Relaxed structures from a DFT study of the aqueous cleavage of the Ge-F bond of Ge(OH)3-F by HCl; 3 further explicit waters, its parts already together

They can include metastable forms and fragments. Learned potentials proposed many of the starting structures.

The reactants' complex (1 Cl, 1 F, 1 Ge, 10 H and 6 O atoms, singlet), relaxed in B3LYP-D4 in a continuum of water:
19
pbc="F F F"
O 1.813 -1.751 -0.423
Ge 1.808 -0.165 -1.168
O 0.573 0.183 -2.365
O 1.895 1.048 0.141
F 3.313 -0.07 -2.06
Cl -2.259 -0.664 -1.434
O -0.574 -1.784 0.923
O -2.112 1.645 0.661
O -0.117 0.601 1.817
H 0.985 -1.901 0.101
H -0.34 -0.081 -2.066
H 1.87 1.967 -0.18
H -1.221 -1.576 0.201
H -0.288 -0.38 1.598
H -0.96 -2.502 1.449
H -2.241 0.989 -0.071
H -1.913 2.487 0.221
H 0.691 0.849 1.272
H -0.922 1.104 1.382

The products' complex (1 Cl, 1 F, 1 Ge, 10 H and 6 O atoms, singlet), relaxed in B3LYP-D4 in a continuum of water:
19
pbc="F F F"
O 0.979 -0.921 1.884
Ge 0.176 0.673 1.887
O -1.574 0.573 1.707
O 1.029 1.641 0.692
F -2.341 -1.169 -0.146
Cl 0.512 1.624 3.799
O -0.652 -0.932 -1.782
O 1.482 -2.014 -0.608
O -0.175 1.757 -1.754
H 0.573 -1.56 2.494
H -1.858 -0.092 1.027
H 0.564 1.69 -0.184
H 1.384 -1.645 0.3
H 0.182 -1.334 -1.401
H -1.572 -1.073 -0.908
H -0.975 2.306 -1.785
H 2.335 -1.68 -0.927
H 0.407 2.114 -2.445
H -0.474 0.039 -1.851

An intermediate (1 Cl, 1 F, 1 Ge, 10 H and 6 O atoms, singlet), relaxed in B3LYP-D4 in a continuum of water:
19
pbc="F F F"
O 1.518 -1.516 2.431
Ge 1.191 -0.554 0.957
O 1.205 1.251 0.977
O 0.708 -1.367 -0.593
F -0.588 -0.505 1.437
Cl 3.481 -0.624 0.315
O -0.273 2.288 -1.103
O -1.122 0.004 -1.84
O -2.864 -0.452 -0.015
H -1.919 -0.19 -1.223
H 2.107 1.584 0.837
H 1.49 -1.581 -1.129
H 2.462 -1.735 2.491
H -0.98 2.864 -0.77
H -0.826 0.97 -1.605
H 0.241 2.008 -0.305
H -0.382 -0.579 -1.459
H -2.145 -0.55 0.65
H -3.303 -1.316 -0.053
